Relaxed surfaces of BaSb4Ta2Hf6S24 (C2/m)

Miller indices refer to the conventional cell with roughly a = 12.9 Å, b = 22.4 Å, c = 8.7 Å, beta = 119.9°. A slab's termination, or an adsorbate's site, needn't be the most stable one. Unless it was free, the lattice is the bulk crystal's, which may come from another functional.

A (26-1) slab (4 Ba, 24 Hf, 96 S, 16 Sb and 8 Ta atoms), relaxed in r2SCAN with the first 61 atoms held:
148
Lattice="15.5078 0 0 -5.7378 21.6656 0 0 0 27.9647" pbc="T T F"
S 12.528 7.004 11.711
S 10.617 14.114 11.714
S 5.835 3.198 11.811
S 13.498 3.212 11.825
S 2.911 14.021 11.781
S 1.831 17.853 11.799
S 9.682 17.892 11.776
S 4.774 7.091 11.854
S 3.922 10.522 11.981
S 11.585 10.516 11.961
S 8.753 21.377 12.003
S 0.951 21.48 11.952
Hf -1.913 9.112 12.629
Ta 7.754 1.925 12.687
Sb -0.956 5.54 12.693
Sb 6.798 5.54 12.693
Ta 5.841 9.154 12.699
Hf -2.987 12.725 12.681
Hf 5.003 12.768 12.655
Sb -3.825 16.373 12.693
Sb 3.929 16.373 12.693
Hf -4.664 20.02 12.705
Hf 2.855 19.977 12.731
Hf 0 1.967 12.757
S 2.01 0.563 13.425
S 9.673 0.557 13.405
S 6.907 11.265 13.434
S -0.895 11.368 13.382
S 8.821 3.989 13.532
S 0.097 7.867 13.56
S 7.76 7.882 13.575
S -1.824 14.853 13.61
S 6.026 14.892 13.586
S 4.946 18.724 13.605
S 1.067 4.075 13.674
S -2.76 18.631 13.671
Ba 1.008 13.726 14.29
S 6.686 1.711 14.907
S 4.776 8.821 14.909
S 14.44 1.797 15.049
S 12.578 8.728 14.976
S 3.84 12.599 14.971
S 11.497 12.56 14.994
S 1.919 19.585 15.021
S 9.764 19.57 15.006
S 10.617 16.187 15.147
S 5.744 5.223 15.156
S 13.589 5.229 15.176
S 2.911 16.084 15.198
Hf 7.754 3.819 15.824
Sb 0.956 0.247 15.888
Sb 8.71 0.247 15.888
Ta 0 3.861 15.894
Hf 6.68 7.432 15.876
Hf -0.839 7.475 15.85
Sb -1.913 11.08 15.888
Sb 5.841 11.08 15.888
Hf -2.987 14.684 15.926
Hf 5.003 14.727 15.9
Ta -3.825 18.298 15.882
Hf 3.929 18.34 15.952
S 6.141 1.705 8.335
S 13.758 1.578 8.439
S 4.229 8.581 8.413
S 12.033 8.555 8.411
S 3.12 12.344 8.444
S 10.248 15.91 8.387
S 1.209 19.45 8.43
S 12.748 5.19 8.528
S 10.96 12.524 8.468
S 2.231 15.896 8.458
Ba 3.333 2.629 8.605
S 5.031 5.035 8.645
S 8.903 19.382 8.61
Sb 4.799 10.802 9.449
Sb 12.617 10.831 9.535
Sb 1.934 21.55 9.464
Sb 9.637 21.656 9.464
Hf 14.34 3.651 9.642
Ta 13.457 7.182 9.622
Hf 3.818 14.368 9.566
Hf -4.74 18.015 9.637
Hf 2.787 17.962 9.598
Hf 6.891 3.66 9.683
Hf 5.777 7.233 9.681
Ta 11.604 14.409 9.658
S 0.035 5.889 10.065
S 7.925 5.876 10.149
S 4.972 16.68 10.176
S -2.71 16.56 10.269
S -0.797 9.177 10.377
S -1.881 13.282 10.412
S 5.922 13.306 10.427
S -3.555 20.041 10.411
S 4.037 20.08 10.429
S 0.988 2.547 10.459
S 8.827 2.348 10.556
S 6.969 9.254 10.567
Ba 6.842 19.006 11.002
S 2.188 2.641 16.351
S 9.985 2.614 16.432
S -2.528 20.418 16.366
S 0.337 9.696 16.529
S 5.273 20.517 16.496
S 8.057 9.618 16.57
S 7.176 13.423 16.556
S 1.084 6.004 16.671
S 8.742 6.063 16.747
S -0.77 13.449 16.677
S -1.912 16.901 16.721
S 5.976 16.945 16.73
Ba 10.841 8.377 17.689
S -4.74 18.449 18.014
S 7.016 3.22 18.119
S -0.655 3.338 18.054
S 5.698 7.595 18.115
S -1.821 7.466 18.155
S 11.73 14.103 18.155
S 4.2 14.172 18.188
S 3.078 18.476 18.226
S -2.745 10.784 18.424
S 5.042 11.04 18.436
S 0.36 0.107 18.545
S 2.395 21.656 18.54
Hf 1.679 2.283 18.695
Hf 9.278 2.301 18.707
Ta 6.394 13.152 18.725
Hf -3.196 20.46 18.703
Ta 4.567 20.461 18.713
Hf -0.458 9.535 18.818
Hf 7.099 9.519 18.792
Hf -1.596 13.116 18.938
Sb 5.118 16.699 19.086
Sb 7.913 5.691 19.154
Sb 0.455 5.834 19.185
Sb -2.673 16.721 19.193
S 3.553 0.905 19.377
S 11.122 0.802 19.571
S 7.927 11.71 19.758
S 2.262 4.333 19.904
S 9.842 4.359 19.92
S 1.167 8.081 19.924
S 8.722 8.082 19.94
S 0.098 11.638 19.916
S 6.967 15.069 19.893
S 5.95 19.029 19.895
S -1.809 18.908 19.967
S -0.944 15.164 20.056

A (12-1) slab (4 Ba, 24 Hf, 96 S, 16 Sb and 8 Ta atoms), relaxed in r2SCAN with the first 72 atoms held:
148
Lattice="11.4746 0 0 3.179 27.9419 0 0 0 30.9396" pbc="T T F"
S 8.98 5.251 12.293
S 10.648 19.265 12.27
S 6.404 3.043 12.531
Hf 10.679 16.79 12.648
S 8.095 16.965 12.582
Hf 8.918 2.718 12.783
S 10.422 14.22 12.922
S 8.776 0.195 12.995
S 11.501 2.704 12.97
S 13.192 16.64 13.032
Sb 0 0 13.256
Sb 1.59 13.971 13.256
Ba 7.327 13.971 13.256
S 1.461 11.302 13.481
S 3.153 25.237 13.543
S 5.878 27.747 13.518
S 4.231 13.722 13.59
Hf 5.736 25.224 13.729
S 6.558 10.977 13.931
Hf 3.975 11.152 13.865
S 8.25 24.899 13.982
S 4.005 8.676 14.243
S 5.674 22.69 14.219
Hf 6.532 8.421 14.328
Ta 8.122 22.457 14.377
S 6.35 5.904 14.566
S 9.059 8.413 14.597
S 10.569 22.373 14.645
S 7.939 20.009 14.665
Sb 9.003 5.736 14.93
Sb 10.593 19.707 14.93
S 10.617 17.041 15.216
S 13.247 19.405 15.196
S 8.948 3.059 15.264
S 11.657 5.568 15.295
Hf 11.475 3.051 15.533
Ta 13.064 16.957 15.484
S 2.527 2.796 15.618
S 4.037 16.724 15.642
S 11.448 0.495 15.93
S 12.936 14.515 15.879
Hf 2.557 0.32 15.996
Hf 3.975 14.19 16.132
S 3.833 11.667 16.343
S 6.558 14.177 16.318
S 5.48 25.692 16.271
S 5.071 0.171 16.38
Sb 6.532 11.472 16.605
Sb 8.122 25.443 16.605
Ba 13.859 25.443 16.605
S 7.993 22.774 16.829
S 6.506 8.768 16.891
S 9.231 11.277 16.866
S 10.763 25.194 16.939
Hf 9.089 8.754 17.078
Hf 10.507 22.624 17.213
S 11.603 8.429 17.33
S 13.09 22.45 17.279
S 9.027 6.221 17.568
S 10.537 20.149 17.591
Ta 11.475 5.988 17.725
Hf 13.064 19.893 17.676
S 12.882 17.377 17.914
S 4.116 19.885 17.945
S 11.292 3.539 18.014
S 2.447 5.903 17.993
Sb 2.471 3.237 18.279
Sb 4.061 17.208 18.279
S 5.125 2.935 18.544
S 2.495 0.571 18.565
S 4.005 14.532 18.613
S 6.715 17.04 18.644
S 10.889 13.299 7.946
S 10.735 7.982 8.263
Sb 10.795 10.603 8.328
S 1.771 10.36 8.668
S 3.837 7.504 8.818
Hf 1.376 7.798 9.281
S 3.9 2.813 9.414
S 1.365 5.365 9.722
Hf 3.851 5.215 9.814
S 6.41 5.29 9.766
Sb 6.456 2.337 10.007
Ba 0.905 2.379 10.015
S 9.718 27.836 10
S 10.744 16.305 10.102
Sb 8.282 16.364 10.108
Hf 10.611 13.628 10.223
S 8.008 13.983 10.191
S 9.223 2.197 10.253
S 3.182 27.4 10.476
S 1.664 13.377 10.65
S 12.198 25.167 10.551
Hf 12.071 27.598 10.662
S 10.512 11.133 10.766
S 3.135 22.448 11.015
Ta 1.689 11.016 11.099
S 4.031 10.897 11.245
Hf 3.083 24.876 11.156
S 5.618 24.976 11.256
S 5.934 19.61 11.406
S 1.308 8.575 11.602
Sb 5.528 22.188 11.566
Sb 4.01 8.165 11.677
S 6.702 7.984 11.838
S 8.418 22.082 11.994
Ta 6.605 5.563 12.087
S 4.032 5.578 12.214
Hf 8.132 19.691 12.319
S 7.41 0.214 18.939
Ta 5.094 0.371 19.03
Hf 6.468 14.44 19.02
S 9.052 14.366 19.239
S 11.608 11.688 19.303
S 6.496 11.918 19.251
Hf 10.638 25.654 19.272
S 8.008 25.973 19.331
Hf 9.086 11.805 19.403
S 8.957 9.191 19.62
S 10.205 23.241 19.601
S 13.014 25.522 19.673
S 2.923 8.698 19.917
Sb 11.535 8.897 19.876
Sb 13.196 22.83 19.971
S 11.407 6.3 20.16
S 13.026 20.118 20.193
Hf 4.07 20.115 20.329
Ba 6.018 8.746 20.463
S 4.083 22.58 20.511
Hf 2.546 6.281 20.68
Hf 4.676 3.392 20.829
S 2.317 3.683 20.936
Ta 6.528 17.444 20.909
S 3.97 17.603 20.899
S 5.066 5.766 21.031
S 6.386 19.792 21.175
S 4.973 1.037 21.338
S 6.141 15.038 21.365
S 2.643 12.016 21.585
Ta 11.857 12.097 21.618
S 8.649 17.274 21.72
S 9.162 11.919 21.817
Sb 9.018 14.585 21.76
S 11.522 14.34 22.186
Hf 2.668 9.493 22.262
S 11.657 10.034 22.747
S 2.059 7.135 22.826
S 4.829 9.626 23.038
